Relaxed structures from a DFT study of the aqueous oxidation of the Ge-Si bond of Ge(SiH3)(OH)2-SiH3 (a cluster model of SiGe) by peracetic acid; 3 further explicit waters, multistep oxidation

They can include metastable forms and fragments. Learned potentials proposed many of the starting structures.

The reactants' complex (2 C, 1 Ge, 18 H, 8 O and 2 Si atoms, singlet), relaxed in B3LYP-D4 in a continuum of water:
31
pbc="F F F"
O 1.617 0.443 -0.076
Ge 1.054 -0.639 -1.447
O -0.757 -0.785 -1.262
Si 2.125 -2.738 -0.972
Si 1.302 0.56 -3.515
O 1.352 -0.224 2.395
O -0.069 -0.305 2.506
C -0.681 0.896 2.687
C -2.167 0.719 2.736
O -0.076 1.943 2.756
O -1.357 -2.352 0.903
O 0.334 2.834 -0.075
O -1.943 1.648 -1.029
H 1.208 1.35 -0.117
H 1.479 0.006 1.404
H 1.574 -3.778 -1.874
H 1.864 -3.102 0.443
H 3.584 -2.596 -1.199
H 2.733 0.896 -3.717
H 0.495 1.803 -3.442
H 0.822 -0.29 -4.632
H -1.01 -1.379 -0.511
H -2.592 1.452 3.435
H -2.557 0.93 1.727
H -2.45 -0.302 3.019
H -0.895 -3.204 0.897
H -0.895 -1.819 1.576
H -0.523 2.491 -0.436
H 0.19 2.877 0.885
H -1.565 0.737 -1.143
H -2.196 1.929 -1.921

The products' complex (2 C, 1 Ge, 18 H, 8 O and 2 Si atoms, singlet), relaxed in B3LYP-D4 in a continuum of water:
31
pbc="F F F"
O 1.662 -0.296 0.498
Ge 0.638 0.398 1.82
O -1.055 0.229 1.23
Si 0.935 -0.508 4.01
Si 0.904 3.43 0.751
O 1.074 2.132 1.752
O 1.187 0.637 -1.888
C -0.071 0.682 -2.267
C -0.269 1.149 -3.677
O -1.006 0.375 -1.52
O 1.117 -2.93 0.428
O -2.461 -2.038 -1.762
O -1.561 -2.543 0.835
H 1.531 -1.285 0.435
H -1.467 -1.608 1.121
H 0.651 -1.958 3.927
H 2.337 -0.253 4.41
H -0.017 0.179 4.912
H -0.277 3.268 -0.133
H 2.116 3.588 -0.09
H 0.732 4.641 1.589
H -1.065 0.319 0.245
H 0.339 0.538 -4.36
H -1.328 1.098 -3.955
H 0.088 2.188 -3.759
H 0.132 -2.872 0.546
H 1.312 0.273 -0.945
H -3.415 -1.888 -1.844
H -2.061 -1.144 -1.8
H -1.945 -2.462 -0.069
H 1.246 -3.338 -0.441

An intermediate (2 C, 1 Ge, 18 H, 8 O and 2 Si atoms, singlet), relaxed in B3LYP-D4 in a continuum of water:
31
pbc="F F F"
O 0.83 -0.173 2.442
Ge 0.67 0.889 0.304
O -1.085 0.323 0.448
Si 2.146 -0.796 -0.569
Si 1.177 2.842 1.602
O 0.362 1.904 -1.333
O 0.273 1.056 -2.496
C -0.991 0.747 -2.852
C -1.01 -0.005 -4.148
O -1.965 1.052 -2.191
O 0.559 -2.854 2.141
O -1.825 0.43 3.081
O -1.4 -2.388 0.299
H -0.014 0.041 2.903
H -1.308 -1.402 0.308
H 3.035 -0.147 -1.563
H 2.959 -1.368 0.53
H 1.347 -1.862 -1.218
H 2.574 2.726 2.085
H 0.243 2.898 2.752
H 1.032 4.061 0.77
H -1.591 0.698 -0.301
H -1.437 0.659 -4.917
H -0.006 -0.321 -4.456
H -1.673 -0.875 -4.04
H -0.13 -2.802 1.43
H 0.816 -1.163 2.363
H -1.975 1.341 3.376
H -1.762 0.486 2.099
H -1.148 -2.654 -0.598
H 1.3 -3.34 1.749

An intermediate (2 C, 1 Ge, 18 H, 8 O and 2 Si atoms, singlet), relaxed in B3LYP-D4 in a continuum of water:
31
pbc="F F F"
O -0.448 -0.221 2.195
Ge 1.392 0.141 1.651
O 2.224 -0.622 3.086
Si 1.616 2.494 2.17
Si 1.984 -1.151 -0.38
O 0.462 -0.168 -0.983
O 0.193 -0.43 -2.388
C -0.937 -1.116 -2.602
C -1.179 -1.318 -4.069
O -1.677 -1.512 -1.717
O -2.071 1.706 1.711
O -1.375 -2.236 0.91
O -1.034 2.123 -0.733
H -0.849 -1.032 1.713
H -1.967 2.486 2.277
H 1.062 3.32 1.072
H 3.068 2.768 2.316
H 0.917 2.806 3.443
H 3.072 -1.835 0.467
H 2.888 -0.471 -1.349
H 1.349 -2.406 -0.876
H 2.532 -1.519 2.878
H -2.126 -0.822 -4.331
H -1.296 -2.396 -4.255
H -0.365 -0.915 -4.683
H -1.103 0.556 2.056
H -1.735 1.972 0.811
H -2.274 -2.487 1.172
H -1.446 -1.942 -0.029
H -0.438 1.338 -0.787
H -0.44 2.889 -0.747

An intermediate (2 C, 1 Ge, 18 H, 8 O and 2 Si atoms, singlet), relaxed in B3LYP-D4 in a continuum of water:
31
pbc="F F F"
O -0.175 -0.902 2.228
Ge 1.307 0.178 1.831
O 0.678 1.879 2.036
Si 2.798 -0.059 3.712
Si 2.162 -0.51 -0.352
O 0.352 0.047 -0.928
O 0.196 -0.181 -2.349
C -0.775 -1.04 -2.651
C -0.864 -1.281 -4.128
O -1.509 -1.566 -1.824
O -3.069 1.396 0.584
O -2.131 -0.983 0.649
O -0.746 2.397 -0.324
H -1.318 -0.947 1.304
H -3.801 1.493 -0.045
H 3.252 -1.468 3.825
H 2.105 0.329 4.969
H 3.982 0.818 3.522
H 3.488 -0.912 0.327
H 2.741 0.513 -1.267
H 1.856 -1.85 -0.929
H 0.192 2.186 1.239
H -1.884 -1.035 -4.46
H -0.696 -2.353 -4.311
H -0.131 -0.688 -4.687
H -0.489 -0.807 3.142
H -2.302 1.887 0.186
H -2.548 -0.04 0.621
H -1.78 -1.173 -0.276
H -0.317 1.57 -0.679
H -0.574 3.101 -0.967

A reactant or product on its own (1 Ge, 8 H, 3 O and 2 Si atoms, singlet), relaxed in B3LYP-D4 in a continuum of water:
14
pbc="F F F"
O -1.98 0.692 -0.774
Ge -0.227 0.481 -0.436
O 0.005 2 0.497
Si 1.221 0.069 -2.297
O -0.085 -0.876 0.741
Si -0.428 -1.071 2.343
H -2.334 0.003 -1.358
H 0.935 2.164 0.718
H 2.608 0.033 -1.778
H 0.832 -1.233 -2.884
H 1.036 1.174 -3.264
H -1.779 -0.548 2.668
H -0.377 -2.523 2.639
H 0.572 -0.366 3.185
